Relaxed structures from a DFT study of an O vacancy near the interface of amorphous Al2O3 on amorphous InGaZn4O7

They can include metastable forms and reference structures, such as a clean host or a free molecule. Learned potentials proposed many of the starting structures, and made any amorphous part.

A periodic cell (Al104Ga22In22O309Zn88, charge +2), relaxed in HSE06:
545
Lattice="11 11 0 -11 11 0 0 0 25.5228" pbc="T T T"
Al 3.641 12.361 0.022
Zn 3.578 15.397 0
O -2.413 7.767 0.11
Zn 0.704 1.365 0.152
Zn 3.014 4.448 0.172
Zn 0.521 12.313 0.178
O 5.6 15.076 0.189
Al -0.282 15.521 0.233
O -2.426 18.73 0.168
Al -0.367 4.66 0.392
Zn -0.49 7.986 0.393
Zn -5.917 8.636 0.39
Zn 5.087 8.646 0.394
Zn 2.228 18.001 0.369
Zn 2.169 7.129 0.466
Ga 6.659 11.478 0.502
Zn -0.464 18.847 0.472
O -3.928 9.705 0.619
O 7.008 9.706 0.579
In -3.37 16.814 0.582
In -3.481 5.801 0.686
O -7.804 8.849 0.711
Ga -4.404 11.435 0.654
O 3.199 8.911 0.785
O -5.005 7.202 1.412
O 6.02 7.174 1.382
O -6.797 12.99 1.393
Zn -2.383 13.264 1.397
Zn 8.666 13.253 1.406
O 2.991 16.601 1.389
O 2.964 5.717 1.478
O 3.967 12.916 1.666
O -0.506 1.561 1.775
O -0.573 12.545 1.814
O -3.354 14.96 1.953
O -0.135 15.428 2.022
O -3.189 3.925 2.081
O 0.885 7.674 2.107
In -3.24 8.412 2.127
In 7.77 8.418 2.105
O 6.876 12.346 2.1
O 0.893 18.581 2.096
O -0.147 4.547 2.168
O -4.05 12.308 2.219
In 5.758 14.201 2.278
Zn 4.518 6.52 2.406
Zn 4.439 17.51 2.363
O -2.408 6.542 2.497
O -9.227 10.822 2.538
In -5.259 14.09 2.471
Zn 1.344 16.664 2.527
O -2.358 17.519 2.48
Zn 1.322 5.775 2.649
Zn -8.603 8.98 2.56
Zn 2.421 8.971 2.664
Ga -7.839 12.059 2.707
Zn -0.255 10.904 2.834
Zn 10.82 10.882 2.752
O -1.428 20.353 2.92
O -1.459 9.357 2.95
O 1.697 10.737 2.984
Ga 3.072 12.001 3.036
Zn 0.366 2.786 3.111
Zn 0.346 13.8 3.123
O -6.13 15.841 3.314
O 4.885 15.885 3.308
O 2.289 2.524 3.552
In -2.035 4.815 3.627
Zn -0.46 7.755 3.592
O -7.222 7.935 3.578
O 3.823 7.915 3.627
O 6.983 9.557 3.62
In -2.081 15.814 3.598
Zn -0.447 18.732 3.566
O -4.047 9.534 3.657
O -6.609 11.097 3.675
O 4.409 11.032 3.819
Zn 6.325 11.636 3.848
O 2.187 13.478 3.779
Zn -4.67 11.538 3.912
Zn -5.718 8.878 4.447
O 5.566 13.543 4.358
O 1.944 16.473 4.416
O 1.968 5.493 4.477
Zn 5.334 8.919 4.457
O -5.46 13.477 4.461
Ga -2.355 9.98 4.601
Ga 8.671 10.011 4.555
O -0.792 14.432 4.622
In 3.435 14.886 4.627
O -0.749 3.364 4.683
In 3.39 3.866 4.684
O 10.305 11.178 4.723
Zn -5.236 5.713 4.845
O -0.734 11.144 4.809
O 0.947 8.39 4.9
Zn -5.243 16.703 4.856
O 0.929 19.424 4.872
O -1.005 6.29 4.972
O -1.05 17.317 4.993
Zn 2.593 18.335 5.043
Zn 2.639 7.337 5.106
O -3.398 5.037 5.275
O 7.701 11.417 5.333
O -3.422 15.987 5.253
Zn 0.963 10.315 5.361
O -3.331 11.361 5.407
Zn -10.127 10.319 5.469
O -4.661 7.373 5.583
O 6.366 7.355 5.563
Zn -6.773 11.557 5.57
In 0.383 4.828 5.739
O -2.046 8.579 5.74
Zn 4.28 11.476 5.709
In 0.381 15.831 5.714
O -2.054 19.636 5.753
Zn -1.561 1.586 5.88
Ga -2.878 6.846 5.907
Ga -2.856 17.864 5.892
Zn -1.604 12.469 6.005
O -6.029 9.768 6.143
O -6.358 15.638 6.095
O 4.641 15.636 6.083
O 5.106 9.747 6.19
O 2.436 11.243 6.228
O -8.583 11.269 6.169
In -4.546 14.216 6.231
In 6.446 14.212 6.181
O 1.846 3.591 6.64
In -0.26 7.913 6.634
In -0.271 18.912 6.618
O 1.794 14.595 6.683
O 3.255 18.718 6.819
O 3.277 7.742 6.87
Zn -4.47 10.802 6.914
Zn 6.665 10.803 6.903
O -5.664 12.449 6.988
O 5.391 12.446 7.021
Zn 1.549 1.672 7.075
Zn 1.538 12.677 7.053
O 8.199 13.459 7.124
Zn -5.653 8.147 7.242
O -2.799 13.452 7.172
Zn 5.393 8.168 7.273
Zn -8.099 9.617 7.342
O 0.577 6.146 7.425
O 0.744 9.503 7.438
O 0.563 17.148 7.406
O 0.735 20.52 7.412
Zn 2.821 9.598 7.452
O -0.288 1.482 7.566
O -0.284 12.461 7.611
O -2.235 6.92 7.716
O -2.241 17.915 7.717
Zn 4.699 5.14 7.977
Zn 4.682 16.112 7.977
Zn 2.348 6.803 8.247
O -4.741 15.048 8.212
O 6.257 15.038 8.179
Zn 2.345 17.788 8.216
O -4.314 9.571 8.393
O 6.777 9.6 8.428
Zn -1.293 2.859 8.535
Ga 1.984 3.862 8.514
Ga 1.968 14.843 8.543
O -5.406 6.748 8.55
O 5.623 6.759 8.554
Zn -6.75 12.198 8.565
Zn 4.244 12.196 8.579
Zn -1.255 13.859 8.584
Zn 0.034 21.845 8.636
Zn 0.066 10.827 8.667
Zn -3.962 13.396 8.839
Zn 7.012 13.369 8.79
Zn -3.709 5.615 8.863
O -7.156 10.312 8.907
O 3.858 10.308 8.941
O -8.425 13.148 8.886
O 2.568 13.134 8.934
Zn -3.677 16.632 8.865
Zn -0.747 5.726 8.974
Zn -0.747 16.715 8.963
O 3.128 5.138 9.119
In -2.717 8.506 9.125
O 3.115 16.126 9.123
In 8.35 8.498 9.192
O -2.202 4.473 9.329
O 0.411 4.015 9.412
O 0.39 15.011 9.432
O -2.207 15.458 9.37
O -1.512 10.109 9.646
O 9.509 10.143 9.686
O 2.312 18.743 9.824
O 2.347 7.759 9.86
O -5.288 12.411 9.913
O 5.701 12.418 9.92
Zn -5.355 10.218 10.08
Zn 5.698 10.23 10.075
O -2.411 13.033 10.114
O 8.572 13.053 10.078
O -9.837 10.992 10.234
O -0.537 7.146 10.267
O 1.169 10.959 10.284
O -0.577 18.131 10.261
O -3.473 7.082 10.413
Zn -5.495 7.278 10.416
Zn 5.553 7.266 10.425
O -3.447 18.063 10.443
In -8.184 9.613 10.649
In 2.859 9.612 10.71
Ga -2.461 11.329 10.774
Ga 8.561 11.38 10.819
In -8.851 12.707 10.961
In 2.161 12.688 11.025
Ga -2.567 3.7 11.102
Ga 1.095 7.271 11.079
Ga -2.541 14.672 11.139
Ga 1.069 18.256 11.056
Zn 3.484 5.111 11.234
O -6.295 8.829 11.249
O 4.771 8.825 11.255
O -3.834 10.309 11.299
O 7.181 10.366 11.338
O 6.613 14.928 11.324
Zn 3.434 16.134 11.262
Zn 0.409 4.407 11.388
Zn -0.237 9.922 11.38
Ga -5.582 13.467 11.377
Ga 5.434 13.488 11.373
O -4.355 14.863 11.404
Zn 0.41 15.385 11.419
Zn -0.219 20.991 11.384
O -7.275 14.192 11.507
O 3.735 14.21 11.56
Zn -2.013 6.973 11.717
O -7.486 11.337 11.734
O -1.394 4.962 11.831
O 3.524 11.312 11.798
Zn -1.999 17.907 11.787
O -1.389 15.917 11.901
O 4.967 6.12 11.967
O -6.087 6.165 11.965
O 1.195 19.824 12.002
O 0.724 2.654 12.139
O 1.718 5.775 12.053
O 1.198 8.815 12.066
O 0.686 13.62 12.145
O 1.671 16.771 12.052
O -1.278 11.342 12.159
O 9.78 11.434 12.18
O -1.626 19.654 12.612
Zn -4.529 5.34 12.746
O -1.6 8.647 12.666
Zn -4.514 16.281 12.815
O -2.544 2.682 12.886
Zn -6.385 7.846 13.017
Zn 4.747 7.832 12.993
Zn -3.29 9.568 13.008
Zn 7.734 9.579 13.015
O -2.446 13.672 12.987
Ga -0.831 1.996 13.104
O -5.346 12.615 13.104
O 5.67 12.632 13.097
Ga -0.783 12.841 13.079
Al -6.877 11.539 13.346
Al 4.151 11.557 13.404
O -3.014 6.26 13.611
Zn -0.003 19.608 13.643
Zn 0.02 8.621 13.721
O -2.967 17.17 13.675
Zn -1.331 5.349 13.791
O 3.016 7.554 13.882
Zn 4.245 14.342 13.879
Zn -1.373 16.072 13.893
Al 2.022 6.088 14.015
Zn -6.707 14.25 14.017
O 2.909 18.526 14.01
Zn 1.555 2.708 14.118
O -4.7 8.344 14.082
Ga -3.869 13.38 14.114
Ga 7.087 13.475 14.095
O 2.726 4.44 14.224
O 6.347 8.258 14.152
O -6.791 9.997 14.241
O -7.832 12.66 14.204
O 3.198 12.73 14.172
Al 1.877 17.059 14.152
O 0.153 17.756 14.235
O 0.255 6.708 14.258
O 4.231 10.005 14.336
Zn 1.514 13.683 14.297
O 6.143 15.115 14.292
O 2.787 15.534 14.294
O -0.422 3.821 14.354
O 0.18 12.186 14.42
O -4.822 15.013 14.359
O 0.114 1.357 14.484
O 7.187 10.598 14.598
O -3.83 10.661 14.595
O -0.216 14.83 14.635
O 1.164 20.738 14.715
Al 2.852 8.948 14.94
Al -8.228 9.038 14.909
O 1.233 9.652 14.899
Al -3.486 7.333 14.958
Al -3.395 18.273 15.011
Al -5.27 9.765 15.229
Al 5.781 9.727 15.255
Al -10.701 11.035 15.528
Al 0.367 11.031 15.65
O 7.758 12.888 15.739
O -3.177 12.88 15.792
O -2.038 7.83 15.862
O 9.658 10.45 15.943
O -1.902 18.843 15.872
O 4.379 5.667 16.003
O 1.886 6.027 15.995
O -1.312 10.425 15.988
Al -2.901 11.154 15.972
Al 8.06 11.178 15.976
Al 5.879 15.794 16.033
Al -0.141 17.813 16.035
Al -0.227 3.776 16.067
Al 2.968 4.405 16.123
Al 0.257 6.712 16.073
O -6.496 14.193 16.137
Al -5.134 15.7 16.063
O 1.376 16.717 16.081
O -4.318 6.422 16.187
O 4.693 14.282 16.152
Al 3.101 15.321 16.199
O 4.254 16.724 16.172
O 1.49 3.229 16.252
O 1.795 14.138 16.26
Al 0.236 15.207 16.317
O -4.068 17.266 16.299
O -5.747 11.165 16.537
O 5.372 11.165 16.548
O -0.832 5.431 16.589
O 3.177 8.415 16.578
O -7.863 8.829 16.562
O -1.148 16.459 16.627
O -4.642 8.938 16.685
O 6.335 8.865 16.709
O -3.563 4.211 16.915
Al -1.297 8.95 16.953
Al -1.257 20.045 17.005
O 0.309 8.2 17.074
O -10.165 11.49 17.064
Al -6.357 12.725 17.086
Al 4.864 12.798 17.088
O -3.757 15.005 17.076
O 0.328 19.248 17.062
O -1.171 2.903 17.201
O 0.855 11.575 17.168
Al 3.448 6.495 17.341
Al 1.536 1.955 17.523
Al -2.375 5.359 17.527
Al 7.977 13.57 17.453
Al -2.717 16.395 17.503
Al -3.468 13.293 17.561
O 7.735 10.955 17.732
O -3.383 11.145 17.726
Al 1.496 13.099 17.684
O -0.078 14.193 17.734
Al 3.599 17.258 17.723
Al -4.552 7.459 17.762
Al 1.922 8.672 17.824
O 3.309 12.512 17.835
Al 1.936 19.758 17.794
O 3.042 4.72 17.898
Al 6.328 7.5 17.854
Al -4.99 10.244 17.957
Al 6.061 10.262 17.982
O -7.828 12.469 17.995
O 3.105 15.59 18.077
O 6.237 13.348 18.169
O -5.104 13.255 18.29
O 4.931 6.591 18.422
O -3.163 6.606 18.501
O -5.874 6.518 18.557
O 2.36 7.178 18.579
O -1.58 9.491 18.64
O -3.37 17.636 18.649
O 2.473 18.272 18.578
O -1.495 20.436 18.712
O -2.198 12.947 18.815
O 1.023 2.941 18.891
O 2.296 10.02 18.856
O -8.87 10.058 18.978
O 8.789 12.887 19.04
Al -0.829 3.07 19.074
O -1.798 4.588 19.079
O -4.95 8.81 19.057
O 5.908 8.854 19.089
Al -1.052 14.253 19.148
O -2.079 15.622 19.096
Al 8.934 11.129 19.241
Al 3.323 11.425 19.191
Al -1.958 11.208 19.263
Al 2.387 4.192 19.403
O -5.986 11.033 19.374
O 5.092 11.191 19.352
Al -7.742 11.341 19.374
O 1.7 13.534 19.481
Al 5.956 14.043 19.737
Al 2.71 15.083 19.735
Al -5.492 14.105 19.773
Al -1.001 8.529 19.982
O 1.208 16.318 19.965
O -4.403 4.668 20.097
O 1.061 5.293 20.05
Al -2.768 5.646 20.122
Al 5.093 5.943 20.053
O 0.711 8.386 20.05
O -0.175 11.318 20.128
O -7.266 14.104 20.072
O -4.708 15.659 20.066
Al -0.998 19.488 20.104
Al -5.692 5.864 20.173
O 4.214 14.069 20.206
Al -2.957 16.695 20.179
Al 1.998 6.944 20.291
O 10.67 11.253 20.331
Al 1.997 18.002 20.287
O 0.726 19.403 20.265
O -1.666 7.035 20.422
Al 1.25 10.044 20.41
Al -5.93 8.611 20.511
O -1.683 17.971 20.484
O 3.461 5.648 20.59
Al 5 8.628 20.583
Al -9.826 10.162 20.574
O 7.781 10.772 20.565
O -3.192 10.956 20.612
O 3.674 16.512 20.654
O 2.403 11.444 20.774
Al 0.828 12.704 20.837
O -0.403 14.083 20.807
O -0.537 3.051 20.912
O -7.635 8.278 20.935
Al 6.133 11.287 20.856
Al -4.934 11.362 20.864
O 3.259 8.389 20.956
O -8.52 11.438 20.988
O 5.817 7.128 21.186
O -5.067 7.156 21.192
O -5.352 13.033 21.177
O 6.176 13.028 21.183
Al 0.558 15.496 21.335
Al 0.515 4.358 21.399
O -1.411 9.248 21.559
Al -0.316 1.471 21.669
O -5.582 9.902 21.666
O 5.34 9.936 21.674
O -1.523 20.144 21.679
Al -7.084 13.671 21.834
Al 4.576 13.571 21.889
O 2.166 14.844 21.911
O 2.148 3.761 22.027
O -2.571 5.623 22.035
O -2.705 16.535 22.027
O 1.764 6.699 22.11
Al -1.931 7.335 22.142
O 1.869 17.607 22.091
Al -2.874 10.09 22.203
Al 8.428 10.49 22.245
Al -1.985 18.273 22.217
O 1.086 9.949 22.319
Al 3.217 5.407 22.46
O -10.082 10.098 22.493
O 9.199 12.134 22.533
Al 3.313 16.316 22.484
Al 2.445 11.281 22.581
O -6.392 15.179 22.576
Al -7.975 8.017 22.707
Al 2.902 8.126 22.723
O 4.095 12.086 22.685
O 1.25 12.65 22.696
O -3.336 8.227 22.799
O 4.788 15.069 22.834
O 0.933 1.746 22.934
Al -8.768 11.386 22.896
O -0.224 15.851 22.876
O -0.212 4.769 22.984
Al -4.974 7.249 23.042
O -4.186 11.286 22.982
O 6.856 11.274 23.038
O -7.158 12.297 23.033
O -6.729 6.793 23.135
O 4.145 6.877 23.126
Al 5.914 7.169 23.116
O 7.609 7.782 23.113
O -3.327 14.292 23.132
Al -1.991 15.494 23.234
O -0.584 7.549 23.268
Al -0.355 9.384 23.291
O -0.556 18.468 23.27
Al -2.055 4.629 23.367
O -7.629 9.718 23.41
Al -5.887 10.343 23.421
Al 5.125 10.528 23.397
O 7.572 14.412 23.402
Al -0.395 20.269 23.449
O 3.301 9.858 23.501
Al 7.871 12.674 23.54
Al -4.954 15.105 23.563
Al 0.845 17.351 23.623
Al 1.465 3.373 23.741
Al 0.808 6.422 23.67
Al 1.72 14.219 23.655
O -2.004 10.065 23.802
O 8.953 9.906 23.911
Al -3.853 12.789 23.87
O 2.177 5.171 24.025
Al 6.101 15.303 24.006
O 2.297 16.045 24.024
O -4.317 5.954 24.11
O -5.141 8.774 24.136
O 5.756 8.831 24.107
O 1.921 7.905 24.238
O 1.963 18.824 24.167
O -4.659 16.674 24.275
O -5.314 13.656 24.547
Al 7.687 8.857 24.566
Al -3.227 8.959 24.594
O 3.123 13.735 24.658
O 2.88 2.895 24.771
Al -8.864 9.548 24.917
O -8.844 11.361 24.889
Al -6.895 12.679 24.944
O 0.294 9.619 25.031
Al 2.126 9.617 24.99
O 0.442 14.109 24.972
O -1.914 15.661 25.031
O -1.951 4.789 25.142
O -5.913 11.166 25.096
O 5.057 11.398 25.088
O 0.317 20.443 25.141
O 0.376 3.252 25.19
O -3.021 12.364 25.319
O 7.988 12.492 25.261
O 0.32 6.21 25.442
O 2.178 11.373 25.422
O 0.365 17.108 25.383
